Relaxed surfaces of Cu2HgSnTe4 (Pna21)

Miller indices refer to the conventional cell with roughly a = 15.3 Å, b = 7.2 Å, c = 8.8 Å. A slab's termination, or an adsorbate's site, needn't be the most stable one. Unless it was free, the lattice is the bulk crystal's, which may come from another functional.

A (121) slab (32 Cu, 16 Hg, 16 Sn and 64 Te atoms), relaxed in r2SCAN+rVV10 with the first 73 atoms held:
128
Lattice="17.5604 0 0 8.7233 16.7832 0 0 0 29.5634" pbc="T T F"
Te 7.39 8.219 10.961
Cu 7.47 5.699 11.171
Sn 3.167 5.71 11.254
Cu 12.198 0.075 11.543
Te 16.622 14.308 11.606
Cu 7.914 0.067 11.662
Cu 23.237 12.727 11.816
Cu 9.961 12.825 11.885
Te 21.148 14.331 11.96
Te 7.763 14.12 12.137
Te 12.026 14.301 12.231
Te 13.99 4.725 12.446
Te 9.722 5.047 12.381
Cu 11.965 6.292 12.57
Hg 16.1 6.539 12.605
Hg 5.139 2.387 12.7
Te 18.551 4.815 12.749
Te 5.513 5.137 12.693
Cu 18.564 2.258 12.913
Sn 18.781 13.442 13.185
Hg 14.659 13.383 13.336
Hg 21.258 9.232 13.431
Te 18.625 10.668 13.423
Sn 7.82 9.386 13.481
Te 14.363 10.626 13.622
Te 10.187 10.897 13.573
Te 12.112 1.429 13.726
Te 23.221 11.156 13.815
Te 7.59 1.182 13.94
Te 16.321 1.613 13.994
Te 3.029 1.359 14.202
Sn 9.766 2.905 14.198
Cu 14.07 2.962 14.259
Cu 11.832 15.622 14.413
Sn 25.089 15.633 14.495
Te 12.26 7.448 14.847
Cu 16.56 9.998 14.784
Cu 12.276 9.99 14.903
Cu 18.875 5.866 15.057
Cu 5.599 5.964 15.126
Te 16.786 7.471 15.201
Te 20.962 7.26 15.379
Te 7.664 7.441 15.473
Te 14.083 14.97 15.623
Te 18.351 14.648 15.687
Cu 16.326 16.215 15.812
Hg 20.462 16.462 15.846
Hg 9.501 12.31 15.941
Te 9.875 15.06 15.935
Te 22.912 14.738 15.99
Cu 22.926 12.181 16.154
Sn 14.419 6.581 16.426
Hg 10.297 6.522 16.578
Hg 16.896 2.371 16.672
Sn 3.458 2.526 16.723
Te 14.263 3.808 16.664
Te 5.825 4.037 16.814
Te 10.001 3.766 16.864
Te 16.474 11.352 16.967
Te 18.859 4.295 17.056
Te 11.951 11.105 17.181
Te 20.683 11.536 17.235
Te 7.39 11.282 17.443
Sn 14.128 12.828 17.44
Cu 18.431 12.885 17.5
Cu 7.47 8.762 17.654
Sn 20.727 8.772 17.736
Cu 12.198 3.138 18.025
Te 7.898 0.587 18.089
Cu 7.914 3.129 18.144
Cu 23.237 15.789 18.298
Te 12.424 0.61 18.442
Cu 9.961 15.887 18.367
Te 14.345 8.629 7.468
Te 12.194 4.664 8.402
Te 16.565 4.546 8.533
Cu 15.707 6.941 8.71
Te 18.489 11.462 8.768
Te 3.32 4.333 8.878
Cu 12.954 7.066 8.87
Te 14.335 11.227 8.928
Te 7.594 4.485 8.978
Cu 5.511 3.248 9.511
Te 23.511 11.688 9.502
Cu 18.584 3.445 9.557
Hg 20.873 12.302 9.634
Sn 14.307 3.618 9.841
Sn 12.11 15.948 9.825
Te 14.023 0.802 9.888
Hg 10.079 3.372 9.913
Cu 16.471 12.313 9.957
Te 9.996 0.661 10.311
Te 5.731 0.886 10.41
Cu 5.292 9.485 10.488
Te 1.352 1.166 10.607
Te 16.624 8.312 10.647
Te 20.572 8.499 10.743
Te 11.724 8.13 10.831
Hg 25.18 16.693 10.788
Cu 18.402 10.161 10.924
Sn 14.098 9.502 11.089
Cu 11.897 8.92 18.397
Hg 16.552 9.015 18.465
Te 16.594 0.458 18.6
Te 9.647 7.967 18.906
Hg 5.447 0.358 19.017
Te 2.843 0.93 18.998
Te 14.029 7.723 18.968
Te 5.486 8.246 19.194
Hg 5.274 5.421 19.447
Cu 18.733 5.135 19.497
Te 18.751 7.755 19.469
Cu 14.078 5.24 19.653
Hg 21.171 13.428 19.705
Te 18.512 13.911 19.829
Te 10.295 13.767 19.863
Sn 10.049 0.008 20.103
Sn 7.867 12.12 20.191
Te 7.665 4.127 20.449
Te 11.98 4.098 20.377
Te 23.587 14.339 20.408
Te 16.389 4.732 20.47
Cu 2.146 2.63 20.752
Sn 9.833 5.879 20.942
Sn 15.844 2.013 20.988
Te 3.109 4.865 21.102
Hg 9.651 15.849 21.4
Te 18.29 1.484 22.509

A (102) slab (24 Cu, 12 Hg, 12 Sn and 48 Te atoms), relaxed in r2SCAN+rVV10 with the first 37 atoms held:
96
Lattice="7.1696 0 0 0 31.6812 0 0 0 26.8254" pbc="T T F"
Cu 2.499 6.55 11.205
Hg 4.533 13.786 11.346
Te 5.302 22.774 11.274
Te 1.788 13.056 11.44
Cu 4.566 29.445 11.452
Te 2.03 29.194 11.66
Te 5.382 26.994 11.987
Cu 2.604 10.695 12.288
Te 5.14 11.018 12.331
Hg 2.636 26.326 12.294
Te 2.118 17.482 12.397
Sn 4.645 1.936 12.507
Cu 4.67 17.751 12.538
Te 1.867 1.622 12.801
Te 5.702 31.068 13.045
Sn 1.06 15.036 13.295
Cu 1.085 30.915 13.307
Hg 6.221 6.47 13.448
Te 5.452 15.458 13.377
Te 1.797 5.74 13.543
Cu 6.188 22.129 13.555
Te 1.555 21.878 13.763
Te 5.373 19.678 14.089
Cu 0.981 3.379 14.391
Te 5.615 3.702 14.434
Hg 0.948 19.01 14.397
Te 1.467 10.166 14.5
Cu 6.084 10.435 14.641
Sn 6.109 26.302 14.61
Te 1.717 25.987 14.904
Te 5.052 23.752 15.148
Sn 2.525 7.72 15.398
Cu 2.499 23.599 15.41
Te 5.302 8.142 15.48
Te 1.788 30.105 15.645
Hg 4.533 30.835 15.551
Cu 4.566 14.813 15.657
Te 2.483 12.806 7.268
Te 1.788 27.833 7.296
Sn 4.691 16.664 7.802
Te 5.66 9.789 7.93
Te 5.146 25.136 7.972
Te 1.945 0.563 8.084
Cu 4.671 12.058 8.15
Hg 4.725 27.788 8.056
Hg 1.125 10.691 8.17
Te 1.867 16.416 8.346
Cu 2.788 25.864 8.559
Te 5.832 14.165 8.915
Cu 4.254 0.652 8.962
Cu 1.227 14.06 9.11
Sn 1.135 29.787 9.101
Te 5.479 30.138 9.14
Te 1.746 5.086 9.257
Te 1.929 20.325 9.267
Hg 6.395 20.664 9.933
Te 5.523 2.567 9.971
Cu 6.563 4.902 9.979
Hg 1.53 2.489 10.128
Cu 1.086 18.002 10.151
Te 5.649 18.006 10.213
Te 1.409 24.748 10.311
Cu 5.995 25.098 10.353
Te 1.833 9.004 10.543
Sn 6.204 9.132 10.59
Te 5.036 6.613 10.939
Sn 2.513 22.279 11.17
Te 2.018 14.57 15.849
Te 5.38 12.335 16.199
Cu 2.532 27.768 16.492
Te 5.101 28.005 16.546
Te 2.13 2.754 16.601
Hg 2.681 11.571 16.61
Cu 0.689 16.524 16.715
Sn 4.584 18.896 16.695
Cu 4.676 3.228 16.8
Te 1.762 18.759 17.095
Te 5.49 16.378 17.447
Te 5.459 0.851 17.556
Cu 6.096 7.222 17.702
Hg 6.317 23.361 17.677
Sn 1.107 0.267 17.802
Te 1.997 22.917 17.765
Hg 0.238 4.134 17.928
Te 1.5 7.19 17.908
Cu 0.551 20.842 17.868
Cu 6.559 26.95 18.276
Te 5.019 5.077 18.612
Te 5.369 20.677 18.648
Cu 2.813 9.126 18.797
Sn 6.129 11.434 18.808
Te 1.719 27.476 18.878
Te 1.749 11.37 19.215
Te 5.195 8.911 19.444
Sn 2.623 24.943 19.747
Te 5.467 25.149 19.657

A (001) slab (16 Cu, 8 Hg, 8 Sn and 32 Te atoms), relaxed in r2SCAN+rVV10 with the first 32 atoms held:
64
Lattice="7.1696 0 0 0 15.2242 0 0 0 29.9349" pbc="T T F"
Te 1.467 4.979 11.516
Te 2.118 12.591 11.516
Sn 2.525 2.38 11.703
Cu 6.084 5.198 11.726
Sn 1.06 9.992 11.703
Cu 4.67 12.811 11.726
Te 5.302 2.763 11.899
Te 5.452 10.376 11.899
Te 5.382 6.622 13.749
Te 5.373 14.235 13.749
Cu 6.188 1.514 13.912
Hg 2.636 5.895 13.86
Cu 4.566 9.126 13.912
Hg 0.948 13.507 13.86
Te 1.555 1.215 14.043
Te 2.03 8.827 14.043
Te 5.052 2.633 15.892
Te 5.702 10.246 15.892
Cu 2.499 2.414 16.102
Sn 6.109 5.232 16.079
Cu 1.085 10.026 16.102
Sn 4.645 12.844 16.079
Te 1.717 4.849 16.275
Te 1.867 12.461 16.275
Te 1.797 0.99 18.125
Te 1.788 8.602 18.125
Hg 6.221 1.717 18.236
Hg 4.533 9.329 18.236
Cu 2.604 6.099 18.288
Cu 0.981 13.711 18.288
Te 5.14 6.397 18.419
Te 5.615 14.009 18.419
Te 5.16 2.613 7.051
Te 5.595 10.225 7.051
Sn 6.163 5.273 7.244
Sn 4.591 12.885 7.244
Te 1.787 4.929 7.299
Te 1.798 12.541 7.299
Cu 2.861 2.751 7.992
Cu 0.724 10.363 7.992
Te 1.731 1.009 9.408
Cu 2.541 6.02 9.44
Te 1.854 8.621 9.408
Cu 1.043 13.632 9.44
Hg 5.99 1.557 9.457
Hg 4.764 9.169 9.457
Te 5.076 6.295 9.692
Te 5.679 13.907 9.692
Te 1.449 4.939 20.26
Te 2.136 12.551 20.26
Sn 2.597 2.355 20.449
Sn 0.988 9.967 20.449
Cu 6.067 5.375 20.588
Cu 4.688 12.987 20.588
Te 5.375 2.857 20.655
Te 5.379 10.469 20.655
Hg 3.254 6.098 21.903
Hg 0.331 13.71 21.903
Cu 6.405 1.056 22.056
Cu 4.349 8.668 22.056
Te 1.658 1.212 22.726
Te 5.746 6.668 22.744
Te 1.927 8.824 22.726
Te 5.008 14.28 22.744

A (013) slab (32 Cu, 16 Hg, 16 Sn and 64 Te atoms), relaxed in r2SCAN+rVV10 with the first 48 atoms held:
128
Lattice="15.2242 0 0 0 23.221 0 0 0 24.9096" pbc="T T F"
Te 4.979 2.888 10.236
Te 2.633 14.499 10.236
Sn 9.992 3.195 10.564
Sn 12.844 14.805 10.564
Cu 6.099 9.223 10.677
Cu 1.514 20.833 10.677
Te 0.99 10.031 10.83
Te 8.602 10.04 10.833
Te 6.622 21.642 10.83
Te 14.235 21.65 10.833
Cu 13.711 10.725 11.288
Cu 9.126 22.336 11.288
Cu 5.198 5.174 11.393
Cu 2.414 16.784 11.393
Te 10.376 5.694 11.791
Te 2.763 5.833 11.848
Te 12.461 17.304 11.791
Te 4.849 17.443 11.848
Cu 12.811 6.483 11.926
Cu 10.026 18.094 11.926
Hg 5.895 0.922 11.967
Hg 1.717 12.532 11.967
Te 8.827 1.415 12.365
Te 14.009 13.025 12.365
Te 1.215 1.854 12.544
Te 6.397 13.465 12.544
Hg 13.507 2.485 12.603
Hg 9.329 14.096 12.603
Sn 2.38 8.479 12.714
Te 12.591 8.927 12.693
Sn 5.232 20.09 12.714
Te 10.246 20.537 12.693
Te 4.979 9.529 12.938
Te 2.633 21.14 12.938
Sn 9.992 9.836 13.266
Sn 12.844 21.446 13.266
Cu 1.514 4.253 13.379
Cu 6.099 15.864 13.379
Te 6.622 5.062 13.532
Te 14.235 5.07 13.535
Te 0.99 16.672 13.532
Te 8.602 16.681 13.535
Cu 9.126 5.756 13.99
Cu 13.711 17.366 13.99
Cu 2.414 0.204 14.095
Cu 5.198 11.815 14.095
Te 12.461 0.724 14.493
Te 10.376 12.335 14.493
Te 5.772 0.194 7.142
Te 1.84 11.804 7.142
Te 10.32 7.262 7.179
Te 12.517 18.872 7.179
Sn 13.005 8.068 7.352
Sn 9.831 19.678 7.352
Te 2.815 7.774 7.63
Te 4.797 19.384 7.63
Sn 4.745 5.721 7.973
Sn 2.867 17.331 7.973
Hg 8.397 0.441 8.078
Te 1.234 3.338 8.108
Te 8.708 3.459 8.136
Hg 14.44 12.052 8.078
Te 6.378 14.948 8.108
Te 14.128 15.069 8.136
Cu 6.504 2.238 8.375
Cu 1.108 13.849 8.375
Cu 2.62 10.049 8.814
Cu 4.992 21.659 8.814
Te 5.067 10.723 8.897
Te 2.545 22.334 8.897
Te 12.473 10.484 9.02
Te 10.363 22.095 9.02
Cu 14.325 4.09 9.178
Cu 8.511 15.701 9.178
Hg 1.495 5.996 9.315
Hg 6.117 17.606 9.315
Te 13.927 6.523 9.662
Hg 9.511 7.433 9.738
Te 8.909 18.133 9.662
Hg 13.325 19.043 9.738
Cu 10.343 11.508 9.81
Cu 12.493 23.119 9.81
Te 12.627 2.381 9.933
Te 6.462 6.844 9.909
Te 10.209 13.991 9.933
Te 1.15 18.455 9.909
Sn 2.403 1.682 9.992
Sn 5.209 13.292 9.992
Te 4.852 1.027 14.518
Te 2.76 12.638 14.518
Cu 9.944 1.516 14.659
Hg 5.856 7.46 14.69
Cu 12.892 13.127 14.659
Hg 1.756 19.07 14.69
Te 8.782 8.198 15.092
Te 14.054 19.808 15.092
Te 1.183 8.498 15.192
Te 6.429 20.108 15.192
Cu 1.052 11.019 15.32
Cu 6.56 22.63 15.32
Te 3.246 5.04 15.493
Hg 13.172 9.221 15.464
Te 4.366 16.651 15.493
Hg 9.665 20.831 15.464
Te 10.109 3.948 15.629
Te 12.727 15.558 15.629
Sn 5.753 3.485 15.807
Cu 10.551 6.592 15.826
Sn 1.859 15.095 15.807
Cu 12.285 18.203 15.826
Sn 12.784 4.684 15.9
Sn 10.053 16.295 15.9
Cu 14.521 0.662 15.98
Cu 3.431 7.641 16.021
Cu 8.316 12.273 15.98
Cu 4.181 19.251 16.021
Te 8.761 0.051 16.339
Te 14.075 11.661 16.339
Hg 1.209 3.728 16.526
Te 6.005 11.418 16.496
Hg 6.403 15.339 16.526
Te 1.607 23.028 16.496
Te 12.553 7.107 17.247
Te 5.414 8.7 17.183
Te 10.284 18.717 17.247
Te 2.198 20.31 17.183
Te 14.183 2.717 17.487
Te 8.653 14.328 17.487

A (102) slab (24 Cu, 12 Hg, 12 Sn and 48 Te atoms), relaxed in r2SCAN+rVV10 with the first 37 atoms held:
96
Lattice="7.1696 0 0 0 31.6812 0 0 0 26.8311" pbc="T T F"
Cu 0.981 0.962 11.236
Hg 0.948 16.592 11.243
Te 5.615 1.285 11.28
Te 1.467 7.748 11.346
Cu 6.084 8.017 11.487
Sn 6.109 23.884 11.456
Te 1.717 23.57 11.749
Te 5.052 21.335 11.993
Sn 2.525 5.302 12.244
Te 5.302 5.725 12.326
Cu 2.499 21.181 12.256
Hg 4.533 28.417 12.397
Cu 4.566 12.396 12.503
Te 1.788 27.688 12.491
Te 2.03 12.145 12.712
Te 5.382 9.945 13.038
Hg 2.636 9.276 13.345
Cu 2.604 25.327 13.339
Te 2.118 0.432 13.448
Te 5.14 25.65 13.383
Cu 4.67 0.701 13.589
Sn 4.645 16.568 13.559
Te 1.867 16.254 13.852
Te 5.702 14.019 14.096
Sn 1.06 29.668 14.346
Cu 1.085 13.865 14.359
Te 5.452 30.09 14.428
Hg 6.221 21.102 14.5
Cu 6.188 5.08 14.606
Te 1.797 20.372 14.594
Te 1.555 4.829 14.814
Te 5.373 2.629 15.141
Hg 0.948 1.961 15.448
Cu 0.981 18.011 15.442
Te 5.615 18.334 15.486
Te 1.467 24.797 15.551
Sn 6.109 9.252 15.661
Sn 6.137 6.79 6.923
Te 1.563 22.545 7.224
Te 1.765 6.495 7.272
Te 5.172 4.179 7.633
Te 5.403 20.133 7.86
Cu 6.391 22.422 8.073
Te 2.031 27.143 8.199
Te 1.646 10.575 8.264
Sn 2.699 20.312 8.282
Cu 2.889 4.609 8.52
Hg 4.356 10.889 8.907
Te 5.268 24.521 8.914
Cu 2.428 8.163 9.033
Cu 4.385 26.944 8.967
Te 1.944 15.052 9.124
Sn 4.675 31.316 9.101
Te 5.049 8.226 9.198
Hg 2.144 24.619 9.195
Te 1.919 30.949 9.622
Cu 4.251 15.26 10.018
Te 5.777 28.752 9.953
Sn 1.09 12.571 10.126
Cu 1.196 28.554 10.139
Hg 5.981 3.982 10.245
Te 5.457 13.042 10.169
Cu 6.145 19.82 10.258
Te 1.716 3.395 10.378
Te 1.486 19.496 10.633
Te 5.355 17.315 10.945
Cu 6.085 25.322 15.745
Te 1.747 8.882 15.975
Te 5.005 6.712 16.191
Sn 2.626 22.342 16.427
Te 5.408 22.891 16.516
Cu 2.442 6.443 16.604
Hg 4.435 13.75 16.624
Te 1.665 13.117 16.692
Cu 4.694 29.331 16.733
Cu 2.903 10.908 16.873
Hg 3.336 26.196 16.913
Te 2.107 29.227 16.867
Te 5.285 10.976 17.614
Te 2.098 17.317 17.649
Te 5.743 27.096 17.554
Sn 4.628 1.783 17.73
Cu 4.656 17.777 17.837
Cu 0.698 31.095 17.763
Te 1.821 1.621 18.129
Hg 6.832 6.073 18.071
Cu 6.44 21.474 18.322
Te 5.525 30.958 18.527
Te 5.383 15.433 18.609
Hg 0.278 18.959 18.757
Cu 0.737 3.734 18.939
Sn 1.038 14.906 18.913
Te 1.677 21.879 18.921
Te 2.169 5.811 19.045
Te 4.937 19.768 19.407
Te 5.496 3.601 19.576

A (113) slab (32 Cu, 16 Hg, 16 Sn and 64 Te atoms), relaxed in r2SCAN+rVV10 with the first 57 atoms held:
128
Lattice="16.8279 0 0 7.6641 21.3364 0 0 0 26.8922" pbc="T T F"
Te 12.199 13.792 11.361
Te 8.655 2.687 11.584
Te 18.696 8.229 11.63
Sn 15 13.852 11.594
Cu 8.615 19.146 11.599
Cu 9.768 8.64 11.672
Te 12.38 9.007 11.658
Cu 20.251 13.935 11.655
Te 2.075 4.035 11.771
Te 5.96 14.165 11.949
Te 16.515 19.45 11.879
Cu 10.525 4.349 12.142
Hg 4.262 9.944 12.201
Cu 17.345 10.26 12.4
Te 19.363 16.213 12.45
Cu 10.913 15.726 12.461
Te 5.23 0.528 12.642
Te 8.957 10.795 12.785
Hg 12.624 0.899 12.931
Cu 18.014 6.14 12.948
Te 9.238 6.456 12.86
Hg 11.868 11.509 12.905
Te 15.478 5.768 12.97
Sn 6.437 6.242 12.969
Te 19.263 11.972 12.991
Te 12.782 17.247 13.335
Te 15.535 1.463 13.385
Cu 7.147 2.106 13.531
Sn 21.263 18.018 13.467
Hg 3.402 2.464 13.635
Sn 13.948 7.991 13.756
Te 12.112 3.493 13.976
Te 9.144 19.707 14.021
Te 5.6 8.602 14.245
Cu 14.725 3.725 14.259
Te 15.642 14.145 14.291
Cu 6.713 14.556 14.332
Te 9.325 14.923 14.318
Sn 11.946 19.767 14.254
Cu 17.197 19.851 14.316
Te 15.848 9.95 14.431
Te 5.796 4.029 14.539
Te 19.733 20.081 14.609
Cu 7.47 10.264 14.803
Hg 18.036 15.86 14.861
Cu 0.194 0.305 15.122
Te 8.644 0.792 15.11
Cu 14.291 16.175 15.06
Te 19.003 6.443 15.303
Te 22.73 16.711 15.445
Te 6.184 12.371 15.52
Hg 9.569 6.815 15.592
Te 12.423 11.684 15.631
Cu 14.959 12.056 15.608
Sn 20.21 12.157 15.629
Hg 8.813 17.425 15.565
Te 16.208 17.888 15.652
Te 18.832 10.168 7.302
Te 2.393 5.799 7.692
Te 12.88 11.07 7.786
Hg 10.598 9.804 8.336
Te 15.299 7.872 8.49
Te 18.808 18.503 8.451
Te 9.127 12.585 8.582
Te 4.497 2.203 8.652
Cu 20.504 11.42 8.713
Cu 17.563 4.461 8.944
Sn 18.087 8.033 8.896
Te 15.597 2.944 9.089
Hg 17.645 12.061 9.083
Te 19.742 13.813 9.113
Sn 9.752 4.889 9.262
Te 9.057 7.814 9.297
Cu 11.533 12.546 9.314
Cu 3.237 4.25 9.531
Sn 20.657 16.727 9.509
Cu 6.626 8.057 9.739
Cu 13.905 9.683 9.68
Te 5.622 10.331 9.783
Sn 9.226 0.283 9.905
Te 16.133 15.746 9.919
Cu 13.184 2.918 9.988
Hg 6.503 3.36 10.013
Cu 20.557 19.531 9.982
Te 9.24 21.039 10.035
Te 12.14 0.637 10.205
Hg 15.399 5.73 10.191
Te 12.262 5.198 10.382
Te 5.33 6.037 10.416
Cu 3.793 0.761 10.584
Te 9.772 17.078 10.586
Te 15.684 11.252 10.742
Sn 7.575 12.121 10.764
Cu 18.126 17.67 10.763
Hg 7.225 16.382 10.987
Sn 17.139 1.887 11.168
Hg 14.601 17.51 11.329
Te 22.69 19.068 11.31
Te 1.923 2.008 15.862
Te 12.519 7.04 15.957
Hg 17.765 8.825 15.97
Cu 11.845 9.354 15.967
Sn 10.512 2.672 16.136
Cu 4.14 7.925 16.195
Cu 20.27 16.673 16.517
Sn 10.768 13.936 16.634
Te 15.237 4.384 16.714
Te 8.19 8.851 16.903
Te 12.496 20.175 16.939
Te 23.109 20.596 16.901
Cu 6.443 4.668 16.955
Te 19.199 14.377 16.957
Hg 6.893 1.391 17.065
Cu 19.184 20.256 17.107
Te 12.916 15.692 17.172
Hg 14.508 1.841 17.254
Sn 18.075 4.441 17.294
Te 9.038 4.636 17.366
Te 19.828 10.001 17.358
Cu 11.663 17.806 17.405
Cu 3.34 0.883 17.715
Te 6.068 7.106 17.652
Te 18.324 18 17.7
Te 11.83 1.2 18.09
Sn 8.779 20.587 18.113
Te 5.096 2.835 18.34
Te 9.338 17.867 18.299
Te 1.9 1.021 19.9

A (113) slab (32 Cu, 16 Hg, 16 Sn and 64 Te atoms), relaxed in r2SCAN+rVV10 with the first 57 atoms held:
128
Lattice="16.8279 0 0 7.6641 21.3364 0 0 0 26.8922" pbc="T T F"
Te 12.199 13.792 11.361
Te 8.655 2.687 11.584
Te 18.696 8.229 11.63
Sn 15 13.852 11.594
Cu 8.615 19.146 11.599
Cu 9.768 8.64 11.672
Te 12.38 9.007 11.658
Cu 20.251 13.935 11.655
Te 2.075 4.035 11.771
Te 5.96 14.165 11.949
Te 16.515 19.45 11.879
Cu 10.525 4.349 12.142
Hg 4.262 9.944 12.201
Cu 17.345 10.26 12.4
Te 19.363 16.213 12.45
Cu 10.913 15.726 12.461
Te 5.23 0.528 12.642
Te 8.957 10.795 12.785
Hg 12.624 0.899 12.931
Cu 18.014 6.14 12.948
Te 9.238 6.456 12.86
Hg 11.868 11.509 12.905
Te 15.478 5.768 12.97
Sn 6.437 6.242 12.969
Te 19.263 11.972 12.991
Te 12.782 17.247 13.335
Te 15.535 1.463 13.385
Cu 7.147 2.106 13.531
Sn 21.263 18.018 13.467
Hg 3.402 2.464 13.635
Sn 13.948 7.991 13.756
Te 12.112 3.493 13.976
Te 9.144 19.707 14.021
Te 5.6 8.602 14.245
Cu 14.725 3.725 14.259
Te 15.642 14.145 14.291
Cu 6.713 14.556 14.332
Te 9.325 14.923 14.318
Sn 11.946 19.767 14.254
Cu 17.197 19.851 14.316
Te 15.848 9.95 14.431
Te 5.796 4.029 14.539
Te 19.733 20.081 14.609
Cu 7.47 10.264 14.803
Hg 18.036 15.86 14.861
Cu 0.194 0.305 15.122
Te 8.644 0.792 15.11
Cu 14.291 16.175 15.06
Te 19.003 6.443 15.303
Te 22.73 16.711 15.445
Te 6.184 12.371 15.52
Hg 9.569 6.815 15.592
Te 12.423 11.684 15.631
Cu 14.959 12.056 15.608
Sn 20.21 12.157 15.629
Hg 8.813 17.425 15.565
Te 16.208 17.888 15.652
Te 18.829 10.175 7.296
Te 2.397 5.81 7.68
Te 12.888 11.073 7.797
Hg 10.577 9.857 8.375
Te 15.303 7.866 8.487
Te 18.809 18.506 8.454
Te 9.114 12.62 8.591
Te 4.495 2.202 8.66
Cu 20.502 11.426 8.706
Cu 17.532 4.481 8.888
Sn 18.092 8.04 8.896
Te 15.595 2.939 9.081
Hg 17.645 12.059 9.088
Te 19.738 13.816 9.116
Sn 9.749 4.901 9.272
Te 9.054 7.829 9.294
Cu 11.525 12.547 9.313
Cu 3.204 4.241 9.513
Sn 20.665 16.735 9.515
Cu 6.623 8.054 9.748
Cu 13.909 9.673 9.68
Te 5.618 10.331 9.777
Sn 9.23 0.275 9.904
Te 16.133 15.75 9.918
Cu 13.184 2.912 9.977
Hg 6.492 3.368 10.026
Cu 20.563 19.526 9.987
Te 9.229 21.045 10.034
Te 12.142 0.632 10.206
Hg 15.407 5.727 10.194
Te 12.265 5.191 10.385
Te 5.319 6.042 10.424
Cu 3.784 0.758 10.589
Te 9.819 17.108 10.569
Te 15.682 11.249 10.744
Sn 7.566 12.114 10.771
Cu 18.124 17.667 10.762
Hg 7.31 16.317 10.977
Sn 17.137 1.894 11.169
Hg 14.595 17.51 11.327
Te 22.7 19.04 11.306
Te 1.932 2.002 15.868
Te 12.52 7.04 15.956
Hg 17.771 8.827 15.965
Cu 11.842 9.354 15.966
Sn 10.51 2.672 16.138
Cu 4.165 7.9 16.209
Cu 20.273 16.666 16.514
Te 15.252 4.391 16.714
Sn 10.746 13.927 16.661
Te 8.212 8.87 16.895
Te 12.499 20.173 16.941
Te 23.127 20.608 16.921
Cu 6.456 4.652 16.962
Te 19.193 14.373 16.961
Hg 6.877 1.376 17.056
Cu 19.189 20.249 17.105
Te 12.914 15.685 17.166
Hg 14.522 1.853 17.259
Sn 18.096 4.444 17.31
Te 9.046 4.646 17.377
Te 19.841 9.989 17.351
Cu 11.665 17.804 17.405
Cu 3.346 0.892 17.724
Te 6.093 7.106 17.664
Te 18.325 17.994 17.697
Te 11.838 1.196 18.084
Sn 8.8 20.589 18.129
Te 9.34 17.864 18.3
Te 5.116 2.831 18.368
Te 1.935 1.012 19.925
